Relaxed crystal structures

YSe2F (P4/nbm), relaxed in r2SCAN+rVV10:
{"group": "P4/nbm", "origin": 2, "cell": {"a": 6.203, "c": 9.228}, "sites": [["Y", "2a", 0.25, 0.25, 0], ["Y", "2d", 0.75, 0.25, 0.5], ["Se", "8m", 0.1143, 0.8857, 0.1829], ["F", "4f", 0, 0, 0.5]]}

YSe2F (P21/c), relaxed in r2SCAN+rVV10:
{"group": "P2_1/c", "cell": {"a": 10.206, "b": 4.96, "c": 7.478, "beta": 101}, "sites": [["Y", "4e", 0.1558, 0.1137, 0.1713], ["F", "4e", -0.0268, 0.8275, 0.131], ["Se", "4e", 0.3031, 0.624, 0.2083], ["Se", "4e", 0.3474, 0.2942, 0.4567]]}

YSe2F (P21/m), relaxed in r2SCAN+rVV10:
{"group": "P2_1/m", "cell": {"a": 7.465, "b": 3.92, "c": 6.201, "beta": 91.75}, "sites": [["Y", "2e", 0.0963, 0.25, 0.7676], ["F", "2e", 0.9487, 0.75, 0.8733], ["Se", "2e", 0.3716, 0.75, 0.8355], ["Se", "2e", 0.2523, 0.75, 0.4751]]}

YSeF (R-3m), relaxed in r2SCAN+rVV10:
{"group": "R-3m", "cell": {"a": 4.043, "c": 26.708}, "sites": [["Y", "3a", 0, 0, 0], ["Y", "3b", 0, 0, 0.5], ["Se", "6c", 0, 0, 0.393], ["F", "6c", 0, 0, 0.1562]]}

YSe2F (P21), relaxed in r2SCAN+rVV10:
{"group": "P2_1", "cell": {"a": 60.161, "b": 4.095, "c": 6.479, "beta": 91.59}, "sites": [["Y", "2a", 0.012, 0.2504, 0.2362], ["Y", "2a", 0.0927, 0.2504, 0.2908], ["Y", "2a", 0.0687, 0.7504, 0.7508], ["Y", "2a", 0.1734, 0.2502, 0.2779], ["Y", "2a", 0.1494, 0.7502, 0.8055], ["Y", "2a", 0.254, 0.25, 0.3323], ["Y", "2a", 0.2301, 0.75, 0.7926], ["Y", "2a", 0.3349, 0.2602, 0.3208], ["Y", "2a", 0.3107, 0.7547, 0.846], ["F", "2a", 0.0043, 0.7504, 0.0965], ["F", "2a", 0.085, 0.7504, 0.4264], ["F", "2a", 0.0764, 0.2504, 0.6152], ["F", "2a", 0.1656, 0.7502, 0.1383], ["F", "2a", 0.1571, 0.2502, 0.9451], ["F", "2a", 0.2463, 0.75, 0.468], ["F", "2a", 0.2379, 0.25, 0.6573], ["F", "2a", 0.3292, 0.7546, 0.1691], ["F", "2a", 0.3185, 0.2549, 0.9884], ["Se", "2a", 0.0273, 0.7504, 0.5314], ["Se", "2a", 0.108, 0.7504, 1.0035], ["Se", "2a", 0.0534, 0.2504, 0.0381], ["Se", "2a", 0.1887, 0.7502, 0.573], ["Se", "2a", 0.1341, 0.2503, 0.5103], ["Se", "2a", 0.2694, 0.7501, 0.0456], ["Se", "2a", 0.2147, 0.2501, 0.0795], ["Se", "2a", 0.2956, 0.2507, 0.5487], ["Se", "2a", 0.3493, 0.7455, 0.6176], ["Se", "2a", 0.3867, 0.5614, 0.8761], ["Se", "2a", 0.413, -0.0954, 0.7294], ["Se", "2a", 0.4411, 0.555, 0.5955], ["Se", "2a", 0.4708, 0.5497, 0.8631], ["Se", "2a", 0.4998, -0.0887, 0.7508], ["Se", "2a", 0.3812, 0.0778, 0.3261], ["Se", "2a", 0.4093, 0.4186, 0.2027], ["Se", "2a", 0.4409, 0.049, 0.0921], ["Se", "2a", 0.4707, 0.0586, 0.3591]]}

YSe2F (Imma), relaxed in r2SCAN+rVV10:
{"group": "Imma", "cell": {"a": 5.41, "b": 8.468, "c": 7.997}, "sites": [["Y", "4a", 0, 0, 0], ["Se", "8h", 0, 0.1066, 0.3729], ["F", "4e", 0, 0.25, 0.9199]]}

LaSe2F (Imma), relaxed in r2SCAN+rVV10:
{"group": "Imma", "cell": {"a": 5.701, "b": 9.008, "c": 7.854}, "sites": [["La", "4a", 0, 0, 0], ["Se", "8h", 0, 0.1153, 0.3872], ["F", "4e", 0, 0.25, 0.9112]]}

YSe2F (Cmcm), relaxed in r2SCAN+rVV10:
{"group": "Cmcm", "cell": {"a": 3.883, "b": 7.525, "c": 11.488}, "sites": [["Y", "4c", 0, 0.4152, 0.25], ["F", "4c", 0, 0.7361, 0.25], ["Se", "8f", 0, 0.0726, 0.0898]]}

YSe2F (C2), relaxed in r2SCAN+rVV10:
{"group": "C2", "cell": {"a": 127.506, "b": 4.086, "c": 6.388, "beta": 90.22}, "sites": [["Y", "4c", 0.091, 0, 0.2385], ["Y", "4c", 0.1016, 0.502, 0.758], ["Y", "4c", 0.1289, 0.0024, 0.2543], ["Y", "4c", 0.1404, 0.5024, 0.7245], ["Y", "4c", 0.1672, 0.0024, 0.2278], ["Y", "4c", 0.1789, 0.5024, 0.7611], ["Y", "4c", 0.2057, 0.0023, 0.2629], ["Y", "4c", 0.2174, 0.5023, 0.7312], ["Y", "4c", 0.2441, 0.0023, 0.2332], ["Se", "2a", 0, 0.1804, 0], ["Se", "2b", 0, 0.8569, 0.5], ["Se", "4c", 0.0146, 0.5123, 0.9381], ["Se", "4c", 0.0146, 0.5199, 0.5634], ["Se", "4c", 0.0353, 0.0226, 0.6536], ["Se", "4c", 0.0384, 0.9999, 0.2845], ["Se", "4c", 0.0492, 0.3687, 0.7518], ["Se", "4c", 0.0536, 0.6827, 0.2609], ["Se", "4c", 0.0642, 0.0319, 0.7786], ["Se", "4c", 0.0668, 0.0527, 0.1447], ["Se", "4c", 0.0835, 0.5088, 0.5152], ["Se", "4c", 0.1094, 0.0028, 0.4665], ["Se", "4c", 0.1216, 0.5023, 0.9612], ["Se", "4c", 0.1476, 0.0024, 0.0195], ["Se", "4c", 0.1601, 0.5024, 0.5226], ["Se", "4c", 0.186, 0.0024, 0.466], ["Se", "4c", 0.1986, 0.5023, 0.9667], ["Se", "4c", 0.2244, 0.0023, 0.0275], ["Se", "4c", 0.2371, 0.5023, 0.5284], ["F", "4c", 0.0916, 0.5008, 0.0629], ["F", "4c", 0.099, 0.0014, 0.9115], ["F", "4c", 0.1325, 0.5024, 0.3949], ["F", "4c", 0.1368, 0.0024, 0.5847], ["F", "4c", 0.1708, 0.5024, 0.0884], ["F", "4c", 0.1753, 0.0024, 0.9005], ["F", "4c", 0.2093, 0.5023, 0.4029], ["F", "4c", 0.2138, 0.0023, 0.5912], ["F", "4c", 0.2478, 0.5023, 0.0938]]}

YSe2F (P21), relaxed in r2SCAN+rVV10:
{"group": "P2_1", "cell": {"a": 70.832, "b": 6.341, "c": 4.078, "beta": 90.92}, "sites": [["Y", "2a", 0.0457, 0.2025, 0.2627], ["Y", "2a", 0.024, 0.7347, 0.7567], ["Y", "2a", 0.1154, 0.2347, 0.2821], ["Y", "2a", 0.0937, 0.7025, 0.7761], ["Y", "2a", 0.1851, 0.2021, 0.3015], ["Y", "2a", 0.1634, 0.7345, 0.7954], ["Y", "2a", 0.2551, 0.237, 0.3211], ["Y", "2a", 0.233, 0.7026, 0.8149], ["Y", "2a", 0.3236, 0.2085, 0.3372], ["Y", "2a", 0.303, 0.742, 0.8319], ["F", "2a", 0.0392, 0.0612, 0.7609], ["F", "2a", 0.0305, 0.8759, 0.2585], ["F", "2a", 0.1089, 0.376, 0.7803], ["F", "2a", 0.1002, 0.5612, 0.2779], ["F", "2a", 0.1787, 0.0606, 0.7997], ["F", "2a", 0.1699, 0.8759, 0.2972], ["F", "2a", 0.2484, 0.3768, 0.8192], ["F", "2a", 0.2395, 0.561, 0.3167], ["F", "2a", 0.3104, 0.0894, 0.8345], ["F", "2a", 0.3145, 0.8614, 0.3348], ["Se", "2a", 0.0581, 0.5011, 0.7662], ["Se", "2a", 0.0116, 0.436, 0.2532], ["Se", "2a", 0.1278, 0.936, 0.7855], ["Se", "2a", 0.0813, 0.0012, 0.2726], ["Se", "2a", 0.1975, 0.5012, 0.8049], ["Se", "2a", 0.151, 0.4356, 0.292], ["Se", "2a", 0.2672, 0.935, 0.8243], ["Se", "2a", 0.2209, 0.0032, 0.3115], ["Se", "2a", 0.3388, 0.5127, 0.8693], ["Se", "2a", 0.29, 0.4562, 0.3305], ["Se", "2a", 0.3532, 0.1718, 0.8255], ["Se", "2a", 0.3869, 0.4931, 0.4277], ["Se", "2a", 0.381, 0.8616, 0.448], ["Se", "2a", 0.4054, 0.9725, 0.8066], ["Se", "2a", 0.4329, 0.9958, 0.4927], ["Se", "2a", 0.4387, 0.3653, 0.4636], ["Se", "2a", 0.4142, 0.4707, 0.1063], ["Se", "2a", 0.4778, 0.3379, 0.9853], ["Se", "2a", 0.4704, 0.7051, -0.0174], ["Se", "2a", 0.4945, 0.8244, 0.3356]]}

YSe2F (Pmmm), relaxed in r2SCAN+rVV10:
{"group": "Pmmm", "cell": {"a": 3.688, "b": 5.288, "c": 9.202}, "sites": [["Y", "1a", 0, 0, 0], ["Y", "1h", 0.5, 0.5, 0.5], ["Se", "4u", 0, 0.2473, 0.3008], ["F", "2o", 0.5, 0.2327, 0]]}

YSe2F (P21/c), relaxed in r2SCAN+rVV10:
{"group": "P2_1/c", "cell": {"a": 3.993, "b": 11.447, "c": 7.955, "beta": 118.65}, "sites": [["Y", "4e", 0.0745, 0.0878, 0.313], ["Se", "4e", 0.4146, 0.5769, 0.6218], ["Se", "4e", 0.4317, 0.2423, 0.6671], ["F", "4e", 0.2644, 0.5653, 0.0167]]}
